Relaxed surfaces of ZrCaCs2O4 (P2/c)

Miller indices refer to the conventional cell with roughly a = 7.0 Å, b = 6.9 Å, c = 5.9 Å, beta = 106.5°. A slab's termination, or an adsorbate's site, needn't be the most stable one. Unless it was free, the lattice is the bulk crystal's, which may come from another functional.

A (100) slab (4 Ca, 8 Cs, 16 O and 4 Zr atoms), relaxed in r2SCAN+rVV10:
32
Lattice="5.9373 0 0 0 6.9516 0 0 0 29.9044" pbc="T T F"
Cs 2.377 6.499 8.438
Cs 5.485 3.885 8.51
O 3.604 4.636 10.352
O 3.344 0.758 10.547
O 0.612 2.436 10.485
O 0.42 6.191 10.47
Zr 4.471 6.083 11.549
Zr 1.467 0.945 11.586
Ca 4.426 2.594 11.566
Ca 1.507 4.37 11.578
O 5.549 0.756 12.651
O 2.342 2.425 12.724
O 5.293 4.556 12.677
O 2.595 6.202 12.671
Cs 3.459 4.335 14.908
Cs 0.489 6.087 14.939
Cs 3.456 0.865 14.966
Cs 0.486 2.617 14.996
O 1.349 0.749 17.234
O 4.589 2.395 17.227
O 1.603 4.526 17.18
O 4.333 6.195 17.254
Ca 2.438 2.582 18.327
Ca 5.456 4.357 18.338
Zr 2.478 6.006 18.319
Zr 5.411 0.869 18.355
O 3.524 0.76 19.434
O 3.333 4.515 19.419
O 0.601 6.193 19.358
O 0.34 2.316 19.552
Cs 4.397 3.066 21.395
Cs 1.568 0.452 21.466

A (10-1) slab (4 Ca, 8 Cs, 16 O and 4 Zr atoms), relaxed in r2SCAN+rVV10:
32
Lattice="6.9516 0 0 0 7.8286 0 0 0 24.8764" pbc="T T F"
Cs 0.847 1.98 7.661
Cs 4.318 1.277 8.256
O 6.337 4.387 8.27
O 2.382 4.216 8.565
Ca 4.357 5.504 8.743
O 2.463 7.038 8.748
Zr 0.914 5.624 8.867
O 6.253 7.168 9.057
O 0.802 5.626 10.858
Cs 6.128 3.111 11.018
O 4.573 5.708 10.991
Cs 2.638 3.001 11.121
Ca 2.637 7.129 11.16
Zr 6.047 7.171 11.165
O 4.528 0.7 11.292
O 0.767 0.72 11.58
O 6.185 7.108 13.296
O 2.424 7.128 13.584
Zr 0.904 0.658 13.711
Ca 4.315 0.699 13.716
Cs 4.314 4.828 13.755
O 2.378 2.12 13.885
Cs 0.824 4.718 13.858
O 6.15 2.202 14.018
O 0.699 0.661 15.819
Zr 6.037 2.205 16.009
O 4.488 0.791 16.129
Ca 2.595 2.325 16.134
O 4.57 3.612 16.311
O 0.615 3.442 16.607
Cs 2.634 6.551 16.621
Cs 6.104 5.849 17.216

A (010) slab (4 Ca, 8 Cs, 16 O and 4 Zr atoms), relaxed in r2SCAN+rVV10 with the first 16 atoms held:
32
Lattice="5.9373 0 0 1.9928 6.7622 0 0 0 28.7888" pbc="T T F"
Ca 1.484 0 11.791
Cs 5.449 3.381 11.776
O 3.598 1.135 11.991
O 7.301 5.627 11.991
Zr 4.453 0 13.493
Cs 2.481 3.381 13.532
O 0.386 1.085 13.647
O 4.575 5.677 13.647
O 3.355 1.085 15.142
O 7.544 5.677 15.142
Zr 1.484 0 15.296
Cs 5.449 3.381 15.257
O 0.63 1.135 16.797
O 4.332 5.627 16.797
Ca 4.453 0 16.998
Cs 2.481 3.381 17.013
Cs 5.449 3.381 7.441
O 3.009 1.127 8.084
O 1.952 5.635 8.084
Zr 1.484 0 8.651
Cs 2.481 3.381 9.768
O 0.524 1.163 9.933
O 4.438 5.599 9.933
Ca 4.453 0 10.041
Ca 1.484 0 18.748
O 3.493 1.163 18.855
O 7.406 5.599 18.855
Cs 5.449 3.381 19.021
Zr 4.453 0 20.138
O 5.978 1.127 20.704
O 4.921 5.635 20.704
Cs 2.481 3.381 21.348

A (100) slab (6 Ca, 12 Cs, 24 O and 6 Zr atoms), relaxed in r2SCAN+rVV10 with the first 20 atoms held:
48
Lattice="5.9373 0 0 0 6.9516 0 0 0 36.6666" pbc="T T F"
Cs 3.457 0.863 14.952
Cs 0.488 2.619 14.952
Cs 3.457 4.333 14.952
Cs 0.488 6.089 14.952
O 1.362 0.747 17.249
O 4.574 2.403 17.198
O 1.605 4.549 17.198
O 4.331 6.204 17.249
Zr 5.429 0.902 18.333
Ca 2.46 2.603 18.333
Ca 5.429 4.348 18.333
Zr 2.46 6.05 18.333
O 3.558 0.747 19.418
O 0.589 6.204 19.418
O 0.346 2.403 19.468
O 3.315 4.549 19.468
Cs 1.464 0.863 21.714
Cs 4.432 2.619 21.714
Cs 1.464 4.333 21.714
Cs 4.432 6.089 21.714
Cs 2.39 6.481 8.438
Cs 5.493 3.878 8.512
O 3.609 4.622 10.356
O 3.346 0.744 10.547
O 0.613 2.425 10.484
O 0.423 6.178 10.471
Zr 1.469 0.931 11.58
Ca 4.426 2.583 11.565
Ca 1.511 4.358 11.581
Zr 4.472 6.068 11.557
O 5.551 0.746 12.651
O 2.343 2.413 12.72
O 5.296 4.544 12.685
O 2.597 6.191 12.67
O 5.546 4.539 23.947
O 5.292 0.761 23.997
O 2.593 2.408 23.982
O 2.338 6.206 24.015
Zr 3.417 0.884 25.109
Ca 0.441 2.593 25.085
Ca 3.463 4.368 25.102
Zr 0.483 6.021 25.087
O 4.543 6.208 26.12
O 1.529 0.774 26.195
O 1.339 4.527 26.182
O 4.28 2.33 26.31
Cs 5.499 0.471 28.229
Cs 2.396 3.074 28.155
